Relaxed structures from a DFT study of these cases:
- MoO2Cl2 adsorbed on a full inhibitor layer of pinacolborane (bound by HBpin + H* → BC6H12O2* + H2; 2.8 per nm²) on amorphous SiO2 with 4.1 OH per nm²
- the reaction O-[C6H12BO2]* + MoO2Cl2 → O-MoOCl2(O[C6H12BO2])* at a full inhibitor layer of pinacolborane (bound by HBpin + H* → BC6H12O2* + H2; 2.8 per nm²) on amorphous SiO2 with 4.1 OH per nm²
- the reaction O-H* + MoO2Cl2 → O-MoO2Cl* + HCl at a full inhibitor layer of pinacolborane (bound by HBpin + H* → BC6H12O2* + H2; 2.8 per nm²) on amorphous SiO2 with 4.1 OH per nm²
- MoO2Cl2 adsorbed on a full inhibitor layer of pinacolborane (bound by HBpin + H* → BC6H12O2* + H2; 2.8 per nm²), less one molecule per cell, on amorphous SiO2 with 4.1 OH per nm²
- the reaction O-H* + MoO2Cl2 → O-MoO2Cl* + HCl at a full inhibitor layer of pinacolborane (bound by HBpin + H* → BC6H12O2* + H2; 2.8 per nm²), less one molecule per cell, on amorphous SiO2 with 4.1 OH per nm²
- the reaction O-[C6H12BO2]* + MoO2Cl2 → O-MoOCl2(O[C6H12BO2])* at a full inhibitor layer of pinacolborane (bound by HBpin + H* → BC6H12O2* + H2; 2.8 per nm²), less one molecule per cell, on amorphous SiO2 with 4.1 OH per nm²

They can include metastable forms and reference structures, such as a clean host or a free molecule. Learned potentials proposed many of the starting structures, and made any amorphous part.

A slab (B4C24H56O68Si29), relaxed in r2SCAN+rVV10 with the first 34 atoms held:
181
Lattice="12.0481 0 0 -0.1842 12.0409 0 0 0 30" pbc="T T F"
H 6.495 8.504 6
H 1.397 2.37 6.221
H 5.891 4.253 6.189
H 11.44 11.547 6.236
O 0.269 11.591 6.618
O 0.771 2.226 6.933
O 8.161 3.645 7.092
H 10.633 4.226 7.212
Si 6.606 3.958 7.436
Si 6.571 8.685 7.449
Si 0.771 0.764 7.654
O 7.192 10.182 7.744
H 2.94 4.14 7.884
Si 9.444 3.98 8.027
O 5.941 2.668 8.148
O 7.549 7.546 8.092
O 5.076 8.57 8.086
O 2.237 0.405 8.21
O 6.488 5.182 8.481
O 9.145 0.083 8.704
O 11.695 0.874 8.784
O 9.067 5.368 8.81
O 3.884 10.753 8.875
O 9.703 2.679 8.951
Si 7.654 6.183 8.968
Si 7.948 10.878 9.001
Si 3.326 0.06 9.346
Si 10.2 1.178 9.301
Si 4.285 9.267 9.312
O 8.806 9.659 9.647
O 2.968 8.441 9.835
O 6.863 11.426 10.101
O 5.329 9.28 10.562
O 2.308 11.819 10.685
Si 3.026 4.301 9.316
O 3.087 5.897 9.431
O 4.475 1.155 9.657
Si 5.361 2.506 9.661
O 4.371 3.725 10.002
O 1.78 3.617 10.096
O 7.329 6.438 10.533
Si 2.857 7.011 10.546
O 6.536 2.609 10.781
O 10.343 1.11 10.908
O 1.39 6.725 11.181
Si 9.167 9.486 11.228
O 11.72 3.298 11.537
O 10.633 10.06 11.527
Si 1.29 3.332 11.613
O 4.114 7.039 11.589
O 9.008 7.969 11.743
Si 7.083 11.5 11.712
O 9.029 3.186 11.765
Si 10.446 2.383 11.92
Si 4.972 8.396 11.919
Si 7.599 2.443 11.991
Si 7.679 7.066 11.977
Si 1.982 0.302 12.119
O 7.948 0.868 12.085
O 8.117 10.342 12.094
O 1.948 1.937 12.155
O 0.295 11.843 12.361
O 6.399 7.927 12.525
O 1.734 4.584 12.574
Si 1.207 6.133 12.689
O 5.81 11.367 12.702
Si 11.356 10.67 12.834
O 4.017 9.273 12.883
O 8.029 5.951 13.087
O 2.724 11.633 13.247
O 11.765 6.09 13.345
O 10.723 1.88 13.423
O 0.136 9.423 13.435
O 7.052 2.832 13.469
O 1.934 7.342 13.517
H 3.911 4.191 13.857
Si 3.357 10.307 13.943
O 10.319 11.332 13.905
H 4.452 5.802 14.339
Si 1.137 8.512 14.314
H 2.221 2.727 14.444
Si 5.914 11.346 14.355
Si 10.264 0.787 14.519
Si 8.559 5.773 14.601
O 9.119 4.255 14.742
C 4.252 4.79 14.697
Si 7.33 1.961 14.824
O 7.157 10.46 14.836
O 6.195 0.818 14.883
O 8.749 1.178 14.92
Si 11.383 6.447 14.897
O 2.266 9.526 14.871
O 4.519 10.778 14.943
H 3.782 2.116 15.007
O 9.807 6.766 14.97
H 5.191 4.379 15.071
H 6.996 9.588 15.241
C 2.77 2.382 15.318
O 1.964 5.349 15.31
H 9.834 4.133 15.378
O 0.19 7.743 15.395
O 7.374 6.173 15.625
H 2.283 1.495 15.716
O 11.21 0.952 15.82
C 3.234 4.843 15.816
O 11.717 5.16 15.868
B 0.968 4.723 16.01
O 7.073 2.924 16.099
C 2.797 3.456 16.387
H 3.798 6.809 16.444
O 6.797 8.338 16.503
B 7.258 7.043 16.658
O 1.398 3.701 16.799
H 8.388 10.44 16.801
B 11.748 0.351 16.907
C 3.697 5.816 16.889
H 0.65 9.81 16.973
O 1.019 0.505 17.257
H 4.658 2.983 17.31
H 4.668 5.513 17.286
B 7.27 2.716 17.421
H 9.206 8.98 17.367
H 6.109 10.923 17.4
C 3.601 3.003 17.581
C 8.43 9.71 17.606
H 2.982 5.874 17.714
C 7.083 9.034 17.768
H 11.344 9.031 17.789
H 2.589 10.699 17.842
O 10.871 11.584 17.782
H 3.304 1.992 17.854
C 0.194 9.627 17.945
H 5.001 9.626 17.886
O 7.452 1.479 17.996
O 7.567 6.738 17.954
C 5.993 10.049 18.042
O 7.315 3.753 18.315
H 3.471 3.664 18.439
H 5.003 7.449 18.546
H 0.894 9.046 18.547
H 8.716 10.243 18.51
H 9.817 2.842 18.553
C 11.875 10.936 18.621
C 0.995 11.969 18.579
H 3.324 0.089 18.716
C 2.377 11.351 18.689
C 7.125 7.844 18.781
H 6.069 10.389 19.078
H 9.604 4.466 19.221
H 1.691 1.863 19.35
C 5.753 7.483 19.335
C 7.484 1.701 19.434
C 9.411 3.406 19.397
H 9.409 0.734 19.495
H -0.015 1.465 19.535
C 7.905 3.205 19.52
H 9.139 8.069 19.532
C 0.997 1.058 19.585
H 5.372 2.184 19.558
H 2.459 10.771 19.612
H 5.755 0.462 19.654
H 5.811 6.496 19.797
C 8.119 8.027 19.911
H 10.496 9.956 19.942
C 6.077 1.457 19.962
C 11.305 10.684 20.001
H 7.883 11.764 20.027
C 8.473 0.736 20.051
H 5.431 8.205 20.087
H 9.935 3.098 20.303
H 7.91 8.947 20.463
H 10.919 11.593 20.458
H 1.188 0.714 20.604
H 8.044 7.192 20.608
H 6.272 3.957 20.724
C 7.361 3.951 20.719
H 7.711 4.983 20.685
H 0.032 10.272 20.651
H 8.668 0.998 21.094
H 6.049 1.509 21.052
H 7.717 3.499 21.647

A slab (B4C24H56O68Si29), relaxed in r2SCAN+rVV10 with the first 34 atoms held:
181
Lattice="12.0481 0 0 -0.1842 12.0409 0 0 0 30" pbc="T T F"
H 6.495 8.504 6
H 1.397 2.37 6.221
H 5.891 4.253 6.189
H 11.44 11.547 6.236
O 0.269 11.591 6.618
O 0.771 2.226 6.933
O 8.161 3.645 7.092
H 10.633 4.226 7.212
Si 6.606 3.958 7.436
Si 6.571 8.685 7.449
Si 0.771 0.764 7.654
O 7.192 10.182 7.744
H 2.94 4.14 7.884
Si 9.444 3.98 8.027
O 5.941 2.668 8.148
O 7.549 7.546 8.092
O 5.076 8.57 8.086
O 2.237 0.405 8.21
O 6.488 5.182 8.481
O 9.145 0.083 8.704
O 11.695 0.874 8.784
O 9.067 5.368 8.81
O 3.884 10.753 8.875
O 9.703 2.679 8.951
Si 7.654 6.183 8.968
Si 7.948 10.878 9.001
Si 3.326 0.06 9.346
Si 10.2 1.178 9.301
Si 4.285 9.267 9.312
O 8.806 9.659 9.647
O 2.968 8.441 9.835
O 6.863 11.426 10.101
O 5.329 9.28 10.562
O 2.308 11.819 10.685
Si 3.022 4.294 9.319
O 3.064 5.891 9.438
O 4.473 1.158 9.658
Si 5.361 2.509 9.659
O 4.376 3.732 9.999
O 1.79 3.587 10.103
O 7.328 6.44 10.532
Si 2.852 7.011 10.549
O 6.546 2.619 10.767
O 10.345 1.111 10.908
O 1.39 6.734 11.198
Si 9.17 9.487 11.227
O 10.64 10.051 11.521
Si 1.306 3.321 11.627
O 11.735 3.288 11.552
O 4.117 7.035 11.583
O 9.006 7.97 11.746
Si 7.084 11.502 11.711
O 9.037 3.186 11.769
Si 10.453 2.381 11.923
Si 4.973 8.393 11.916
Si 7.6 2.451 11.982
Si 7.677 7.067 11.976
Si 1.991 0.296 12.127
O 7.943 0.875 12.074
O 8.123 10.348 12.093
O 1.964 1.932 12.191
O 0.3 11.842 12.358
O 6.4 7.928 12.525
O 1.756 4.581 12.569
Si 1.219 6.124 12.702
O 5.812 11.365 12.703
Si 11.364 10.664 12.827
O 4.018 9.267 12.88
O 8.02 5.944 13.081
O 2.732 11.622 13.252
O 10.726 1.871 13.426
O 7.031 2.847 13.449
O 11.775 6.07 13.356
O 0.153 9.42 13.423
O 1.94 7.331 13.536
Si 3.364 10.295 13.948
O 10.311 11.319 13.889
H 3.904 3.966 13.999
H 4.387 5.652 14.204
Si 1.141 8.513 14.317
Si 5.912 11.363 14.355
Si 10.225 0.771 14.495
Si 8.566 5.759 14.587
O 9.135 4.244 14.714
C 4.228 4.706 14.726
O 8.699 1.156 14.848
Si 7.299 1.969 14.802
H 2.291 2.556 14.795
O 7.187 10.529 14.847
O 6.144 0.844 14.869
Si 11.381 6.447 14.899
O 9.805 6.766 14.949
O 2.285 9.504 14.876
O 4.535 10.755 14.945
H 5.184 4.396 15.152
H 7.075 9.635 15.219
O 1.929 5.289 15.266
H 9.816 4.11 15.384
O 0.181 7.75 15.393
H 3.849 2.071 15.482
O 7.403 6.153 15.643
C 2.829 2.374 15.727
C 3.215 4.905 15.833
O 11.064 0.93 15.861
O 11.701 5.179 15.902
O 7.079 2.926 16.086
B 0.953 4.761 16.066
H 3.733 6.96 16.144
H 2.341 1.547 16.242
O 7.055 8.383 16.478
C 2.82 3.608 16.611
H 8.826 10.3 16.574
C 3.654 6.048 16.739
B 7.418 7.06 16.652
O 0.701 11.73 16.721
B 11.731 0.331 16.872
O 1.41 3.861 16.981
H 4.63 5.835 17.178
H 9.565 8.837 17.246
H 1.271 9.196 17.219
B 7.294 2.751 17.41
C 8.857 9.645 17.445
H 3.072 10.756 17.42
H 6.653 11.065 17.355
H 2.934 6.22 17.544
H 4.695 3.399 17.614
C 7.463 9.093 17.7
H 11.682 9.551 17.776
C 3.634 3.394 17.867
O 7.781 6.773 17.939
H 5.449 9.868 17.875
O 7.561 1.543 18.01
C 0.693 9.694 17.994
C 6.478 10.203 17.999
C 1.061 11.168 18.016
H 3.063 0.315 18.131
O 11.285 0.362 18.172
C 2.559 11.318 18.201
H 3.396 2.432 18.318
O 7.264 3.808 18.282
H 9.208 10.234 18.293
H 5.307 7.654 18.548
H 1.324 1.862 18.62
H 9.828 3.04 18.594
H 3.451 4.177 18.602
C 7.449 7.933 18.745
H 0.922 9.217 18.949
H 6.615 10.533 19.03
C 0.173 12.005 19.008
H 9.49 4.678 19.18
H 2.866 10.922 19.173
C 6.064 7.687 19.332
C 7.551 1.793 19.446
C 9.365 3.616 19.398
H 9.494 8.056 19.438
C 1.016 1.254 19.471
H 5.412 2.143 19.515
C 7.873 3.322 19.505
H 9.546 0.993 19.606
H 5.894 0.452 19.658
H 6.065 6.725 19.845
C 8.483 8.078 19.844
C 6.151 1.47 19.95
H 11.084 10.378 19.883
H 0.287 1.835 20.039
H 5.791 8.465 20.046
C 8.586 0.912 20.11
H 1.882 1.063 20.109
H 8.086 11.908 20.067
C 11.698 11.221 20.196
H 9.886 3.382 20.329
H 8.341 9.019 20.381
H 7.567 5.101 20.646
H 8.382 7.261 20.56
H 6.177 4.008 20.66
C 7.265 4.054 20.682
H 0.481 10.843 20.796
H 11.095 11.873 20.829
H 6.094 1.546 21.037
H 8.697 1.186 21.162
H 7.618 3.63 21.624

A slab (B4C24Cl2H56MoO70Si29), relaxed in r2SCAN+rVV10 with the first 34 atoms held:
186
Lattice="12.0481 0 0 -0.1842 12.0409 0 0 0 30" pbc="T T F"
H 6.495 8.504 6
H 1.397 2.37 6.221
H 5.891 4.253 6.189
H 11.44 11.547 6.236
O 0.269 11.591 6.618
O 0.771 2.226 6.933
O 8.161 3.645 7.092
H 10.633 4.226 7.212
Si 6.606 3.958 7.436
Si 6.571 8.685 7.449
Si 0.771 0.764 7.654
O 7.192 10.182 7.744
H 2.94 4.14 7.884
Si 9.444 3.98 8.027
O 5.941 2.668 8.148
O 7.549 7.546 8.092
O 5.076 8.57 8.086
O 2.237 0.405 8.21
O 6.488 5.182 8.481
O 9.145 0.083 8.704
O 11.695 0.874 8.784
O 9.067 5.368 8.81
O 3.884 10.753 8.875
O 9.703 2.679 8.951
Si 7.654 6.183 8.968
Si 7.948 10.878 9.001
Si 3.326 0.06 9.346
Si 10.2 1.178 9.301
Si 4.285 9.267 9.312
O 8.806 9.659 9.647
O 2.968 8.441 9.835
O 6.863 11.426 10.101
O 5.329 9.28 10.562
O 2.308 11.819 10.685
Si 3.006 4.282 9.324
O 2.993 5.875 9.483
O 4.474 1.16 9.66
Si 5.367 2.511 9.675
O 4.371 3.735 9.995
O 1.774 3.551 10.088
O 7.301 6.443 10.526
Si 2.829 7.027 10.569
O 6.512 2.615 10.842
O 10.333 1.093 10.903
O 1.361 6.831 11.242
Si 9.179 9.46 11.217
O 10.674 9.974 11.468
Si 1.272 3.306 11.61
O 11.705 3.274 11.55
O 4.101 7.04 11.592
O 8.986 7.948 11.74
Si 7.098 11.48 11.712
O 9.026 3.161 11.808
Si 10.439 2.345 11.937
Si 4.95 8.405 11.916
Si 7.594 2.421 12.046
Si 7.639 7.073 11.971
Si 1.987 0.295 12.122
O 7.952 0.849 12.084
O 8.159 10.344 12.085
O 1.941 1.93 12.184
O 0.302 11.814 12.313
O 1.708 4.6 12.521
O 6.377 7.953 12.525
Si 1.169 6.13 12.695
O 5.838 11.332 12.72
Si 11.427 10.58 12.756
O 3.969 9.28 12.854
O 7.92 5.948 13.09
O 0.302 9.351 13.262
O 2.721 11.644 13.269
O 10.749 1.782 13.409
O 11.735 6.068 13.367
O 7.113 2.745 13.57
O 1.95 7.185 13.665
O 10.379 11.189 13.845
H 3.55 4.915 13.874
Si 3.358 10.31 13.948
Si 1.186 8.483 14.302
H 2.649 2.776 14.414
H 5.083 4.245 14.444
Si 5.957 11.272 14.372
Si 10.344 0.64 14.477
H 4.82 5.988 14.48
C 4.333 5.021 14.616
Si 8.531 5.825 14.577
O 9.17 4.343 14.676
O 9.717 6.934 14.805
O 7.189 10.355 14.805
O 8.837 1.018 14.918
Si 7.437 1.835 14.901
H 1.442 3.984 14.879
Si 11.279 6.571 14.854
O 2.287 9.506 14.879
O 4.54 10.741 14.938
O 6.27 0.726 14.953
C 2.068 3.173 15.245
O 0.107 7.854 15.341
H 7.056 9.517 15.29
H 9.466 4.036 15.544
H 1.425 2.38 15.626
O 11.345 0.753 15.731
O 7.455 6.141 15.733
C 3.81 4.915 16.026
O 11.55 5.416 15.983
H 4.541 2.194 16.061
O 7.313 2.745 16.235
O 2.835 6 16.288
C 2.988 3.633 16.35
O 6.908 8.341 16.527
B 7.302 7.037 16.743
B 11.906 0.195 16.828
C 3.829 2.479 16.838
H 5.786 4.554 16.851
H 5.178 6.208 16.938
H 8.37 10.505 16.932
H 3.187 1.621 17.022
C 4.906 5.161 17.032
O 1.19 0.366 17.114
H 0.803 9.602 17.083
B 2.034 5.479 17.238
H 6.046 10.918 17.349
Cl 10.448 3.261 17.429
O 2.113 4.128 17.445
B 7.32 2.516 17.581
H 9.201 9.101 17.616
H 4.951 9.547 17.601
H 4.382 2.734 17.739
C 7.043 9.058 17.806
C 8.369 9.793 17.756
H 2.75 10.579 17.75
O 11.054 11.481 17.759
Mo 11.485 5.299 17.87
O 1.071 6.206 17.922
C 5.875 10.015 17.936
H 11.493 8.941 17.994
H 4.561 4.995 18.054
O 7.473 6.741 18.062
C 0.359 9.528 18.075
O 7.377 1.282 18.181
O 10.339 6.434 18.252
H 3.541 0.016 18.499
O 7.255 3.555 18.467
C 1.209 11.915 18.47
H 4.891 7.515 18.607
C 0.027 10.902 18.629
C 2.585 11.287 18.561
H 1.056 8.992 18.721
H 8.539 10.355 18.675
C 7.032 7.88 18.847
H 5.751 10.323 18.973
H 1.973 1.848 19.08
C 1.271 1.076 19.395
H 0.268 1.505 19.351
C 5.644 7.562 19.391
H 9.306 0.27 19.51
H 9.689 1.983 19.46
H 2.703 10.766 19.515
C 7.57 1.504 19.611
H 5.008 2.569 19.629
H 9.026 8.134 19.658
C 7.137 3.008 19.801
C 9.036 1.243 19.917
H 5.683 6.592 19.889
H 5.688 0.502 20.044
Cl 11.911 4.43 19.978
C 7.997 8.065 20.003
H 10.687 10.086 20.042
C 11.526 10.785 20.035
H 5.401 4.213 20.141
H 5.334 8.311 20.121
C 5.686 3.165 20.239
H 6.954 11.553 20.266
C 6.722 0.513 20.386
H 1.488 0.805 20.43
H 9.058 3.854 20.354
H 11.184 11.742 20.422
H 7.75 8.969 20.566
C 8.033 3.817 20.719
H 7.921 7.213 20.68
H 0.247 10.392 20.704
H 7.656 4.839 20.767
H 9.215 1.239 20.995
H 5.555 2.871 21.281
H 6.739 0.756 21.45
H 8.033 3.401 21.729

A slab (B3C18Cl2H45MoO68Si29), relaxed in r2SCAN+rVV10 with the first 34 atoms held:
166
Lattice="12.0481 0 0 -0.1842 12.0409 0 0 0 27.5" pbc="T T F"
H 6.495 8.504 6
H 1.397 2.37 6.221
H 5.891 4.253 6.189
H 11.44 11.547 6.235
O 0.269 11.591 6.618
O 0.771 2.226 6.933
O 8.161 3.645 7.092
H 10.633 4.226 7.212
Si 6.606 3.958 7.436
Si 6.571 8.685 7.449
Si 0.771 0.764 7.654
O 7.192 10.182 7.743
H 2.94 4.14 7.884
Si 9.444 3.98 8.027
O 5.941 2.668 8.148
O 7.549 7.546 8.092
O 5.076 8.57 8.086
O 2.237 0.405 8.21
O 6.488 5.182 8.481
O 9.145 0.083 8.704
O 11.695 0.874 8.784
O 9.067 5.368 8.81
O 3.884 10.753 8.875
O 9.703 2.679 8.951
Si 7.654 6.183 8.968
Si 7.948 10.878 9
Si 3.326 0.06 9.347
Si 10.2 1.178 9.301
Si 4.285 9.267 9.312
O 8.806 9.659 9.647
O 2.968 8.441 9.835
O 6.863 11.426 10.101
O 5.329 9.28 10.562
O 2.308 11.819 10.685
Si 3.007 4.299 9.324
O 3.017 5.894 9.459
O 4.472 1.162 9.659
Si 5.356 2.517 9.661
O 4.37 3.742 9.99
O 1.785 3.593 10.123
O 7.324 6.447 10.527
Si 2.851 7.021 10.573
O 6.53 2.634 10.783
O 10.338 1.109 10.906
Si 9.183 9.481 11.222
O 1.407 6.778 11.275
O 11.72 3.292 11.547
O 10.662 10.019 11.509
Si 1.289 3.318 11.642
O 4.132 7.032 11.582
Si 7.087 11.511 11.701
O 9.028 3.187 11.784
O 8.999 7.974 11.75
Si 10.443 2.378 11.925
Si 4.974 8.395 11.92
Si 7.587 2.461 11.999
Si 7.669 7.067 11.974
Si 2 0.286 12.132
O 7.935 0.883 12.061
O 8.149 10.366 12.106
O 1.946 1.922 12.186
O 0.323 11.798 12.37
O 6.41 7.952 12.519
O 1.723 4.57 12.609
O 5.824 11.347 12.694
Si 1.206 6.117 12.752
Si 11.392 10.614 12.823
O 3.998 9.261 12.868
O 8.004 5.941 13.069
O 2.754 11.623 13.252
O 10.735 1.848 13.413
O 11.747 6.1 13.374
O 0.164 9.355 13.42
O 7.028 2.825 13.48
O 1.946 7.235 13.683
O 10.316 11.281 13.853
Si 3.368 10.286 13.952
H 7.854 10.241 14.17
H 3.693 3.566 14.331
Si 5.927 11.34 14.346
Si 1.146 8.481 14.371
Si 10.257 0.733 14.484
H 1.784 2.259 14.643
Si 8.488 5.819 14.607
O 8.712 1.088 14.8
Si 7.33 1.932 14.816
O 9.033 4.304 14.795
O 7.166 10.42 14.823
O 6.166 0.811 14.89
Si 11.301 6.471 14.906
O 9.735 6.833 14.916
O 2.275 9.513 14.873
O 4.551 10.745 14.935
H 4.485 4.993 15.019
C 4.037 4.026 15.256
H 3.168 1.472 15.417
O 0.13 7.759 15.442
C 2.159 1.851 15.583
H 9.591 4.14 15.566
O 1.844 4.993 15.597
O 7.254 6.239 15.556
H 4.811 3.398 15.7
O 11.136 0.776 15.835
H 1.515 1.023 15.879
O 11.531 5.18 15.88
B 0.668 4.528 16.101
O 7.186 2.789 16.18
C 2.908 4.221 16.242
H 11.017 1.555 16.394
Cl 9.717 9.699 16.574
C 2.159 2.91 16.668
B 6.966 6.88 16.718
O 0.767 3.378 16.83
O 5.73 7.411 16.962
H 3.714 6.018 17.058
H 5.197 9.95 17.206
B 7.897 2.704 17.331
H 6.949 9.767 17.256
O 9.275 2.617 17.374
C 3.372 5.052 17.424
O 0.8 10.049 17.356
O 7.852 7.028 17.76
C 6.031 9.627 17.827
H 3.686 2.067 17.919
H 4.205 4.566 17.936
C 2.624 2.316 17.981
Mo 11.44 9.375 17.967
H 2.563 5.213 18.142
H 2.074 1.395 18.181
C 5.825 8.169 18.202
H 10.837 4.396 18.445
H 3.712 8.444 18.384
H 8.38 0.237 18.521
H 11.712 2.167 18.543
O 7.302 2.674 18.563
H 10.652 0.749 18.661
Cl 11.78 7.247 18.655
H 6.067 10.257 18.717
C 9.645 2.666 18.796
H 2.475 3.003 18.812
H 9.171 4.784 18.884
C 7.078 7.524 18.893
C 10.831 1.756 19.034
C 4.527 8.016 18.971
C 10.006 4.112 19.091
H 8.272 9.327 19.073
H 6.171 5.57 19.18
H 4.291 6.975 19.178
O 11.082 10.254 19.353
C 8.194 0.669 19.507
C 8.325 2.189 19.48
C 6.731 6.315 19.748
C 7.935 8.492 19.684
H 7.176 0.414 19.805
H 4.584 8.559 19.917
H 11.041 1.689 20.104
H 10.319 4.24 20.128
H 7.658 5.855 20.089
H 8.809 7.97 20.076
H 8.891 0.218 20.215
H 7.373 8.892 20.532
H 6.149 6.6 20.625
H 8.029 3.856 20.824
C 8.078 2.771 20.854
H 7.133 2.394 21.247
H 8.874 2.473 21.539

A slab (B3C18Cl2H45MoO68Si29), relaxed in r2SCAN+rVV10 with the first 34 atoms held:
166
Lattice="12.0481 0 0 -0.1842 12.0409 0 0 0 27.5" pbc="T T F"
H 6.495 8.504 6
H 1.397 2.37 6.221
H 5.891 4.253 6.189
H 11.44 11.547 6.235
O 0.269 11.591 6.618
O 0.771 2.226 6.933
O 8.161 3.645 7.092
H 10.633 4.226 7.212
Si 6.606 3.958 7.436
Si 6.571 8.685 7.449
Si 0.771 0.764 7.654
O 7.192 10.182 7.743
H 2.94 4.14 7.884
Si 9.444 3.98 8.027
O 5.941 2.668 8.148
O 7.549 7.546 8.092
O 5.076 8.57 8.086
O 2.237 0.405 8.21
O 6.488 5.182 8.481
O 9.145 0.083 8.704
O 11.695 0.874 8.784
O 9.067 5.368 8.81
O 3.884 10.753 8.875
O 9.703 2.679 8.951
Si 7.654 6.183 8.968
Si 7.948 10.878 9
Si 3.326 0.06 9.347
Si 10.2 1.178 9.301
Si 4.285 9.267 9.312
O 8.806 9.659 9.647
O 2.968 8.441 9.835
O 6.863 11.426 10.101
O 5.329 9.28 10.562
O 2.308 11.819 10.685
Si 3.012 4.299 9.323
O 3.044 5.895 9.445
O 4.473 1.16 9.659
Si 5.356 2.516 9.66
O 4.368 3.737 9.992
O 1.786 3.605 10.127
O 7.316 6.452 10.524
Si 2.865 7.016 10.562
O 6.534 2.64 10.773
O 10.345 1.107 10.904
Si 9.175 9.481 11.228
O 1.42 6.759 11.252
O 10.653 10.014 11.532
Si 1.294 3.317 11.645
O 11.724 3.295 11.552
O 4.135 7.036 11.582
Si 7.089 11.514 11.705
O 9.035 3.191 11.762
O 8.992 7.972 11.751
Si 10.446 2.379 11.917
Si 4.976 8.399 11.923
O 7.935 0.891 12.046
Si 7.593 2.469 11.984
Si 7.663 7.064 11.973
Si 1.99 0.281 12.13
O 8.148 10.372 12.111
O 1.94 1.915 12.183
O 0.315 11.789 12.37
O 6.408 7.951 12.525
O 1.737 4.56 12.621
Si 1.224 6.11 12.731
O 5.835 11.359 12.713
Si 11.392 10.604 12.841
O 4.007 9.263 12.883
O 7.984 5.923 13.055
O 11.762 6.109 13.333
O 2.737 11.615 13.253
O 10.731 1.835 13.4
O 0.173 9.342 13.425
O 7.035 2.843 13.462
O 1.969 7.225 13.663
O 10.344 11.272 13.905
Si 3.363 10.289 13.959
Si 1.162 8.46 14.358
H 7.919 10.358 14.408
Si 5.911 11.377 14.366
Si 10.243 0.742 14.486
H 1.952 2.403 14.64
H 3.883 3.698 14.613
Si 8.542 5.725 14.559
O 9.156 4.225 14.656
O 8.68 1.054 14.759
Si 7.33 1.95 14.799
O 6.138 0.859 14.886
Si 11.315 6.44 14.873
O 9.748 6.785 14.876
O 2.276 9.502 14.885
O 7.109 10.445 14.92
O 4.531 10.78 14.942
H 9.865 4.117 15.306
O 0.159 7.711 15.427
H 3.225 1.509 15.483
H 4.572 5.097 15.458
C 2.216 1.914 15.579
C 4.122 4.112 15.592
O 7.338 5.976 15.603
O 1.879 5.01 15.737
H 1.516 1.096 15.751
O 11.542 5.116 15.798
O 11.059 0.881 15.866
H 4.863 3.478 16.079
B 0.677 4.502 16.119
O 7.235 2.824 16.15
H 10.704 1.552 16.47
C 2.893 4.232 16.462
H 5.791 9.266 16.597
C 2.134 2.89 16.737
B 7.105 6.756 16.692
O 0.734 3.339 16.831
Cl 11.399 10.222 17.048
O 8.019 7.625 17.23
H 4.228 8.684 17.184
B 7.924 2.814 17.313
O 5.906 6.727 17.349
O 9.279 2.555 17.411
H 3.508 6.012 17.452
C 5.224 9.006 17.489
C 3.193 5.01 17.73
H 7.588 10.148 17.72
O 1.766 8.09 17.816
H 3.578 1.968 18.029
C 2.512 2.206 18.034
H 1.957 1.27 18.127
O 11.308 7.029 18.065
H 5.118 9.9 18.107
C 5.901 7.877 18.244
Mo 0.162 8.445 18.167
H 11.037 4.282 18.312
H 4.008 4.547 18.29
H 2.309 5.082 18.37
O 7.322 3.029 18.524
C 7.434 8.127 18.465
H 11.624 1.981 18.65
H 9.417 4.903 18.637
C 7.818 9.583 18.623
H 8.083 0.497 18.825
C 9.638 2.753 18.824
H 8.89 9.665 18.815
H 10.408 0.727 18.948
H 2.297 2.831 18.899
C 10.163 4.171 18.949
C 10.708 1.746 19.192
H 4.07 7.423 19.26
C 8.259 2.542 19.526
H 7.689 6.247 19.495
C 5.128 7.527 19.5
H 7.289 10.027 19.469
C 8.006 7.286 19.597
H 9.095 7.321 19.552
C 7.932 1.07 19.742
H 5.477 6.595 19.942
H 6.884 0.981 20.031
H 10.458 4.391 19.976
H 5.229 8.327 20.237
H 10.923 1.801 20.261
Cl 0.09 9.08 20.331
H 8.549 0.632 20.528
H 8.176 4.398 20.637
H 7.681 7.656 20.571
C 8.071 3.328 20.805
H 7.076 3.137 21.207
H 8.805 3.019 21.552
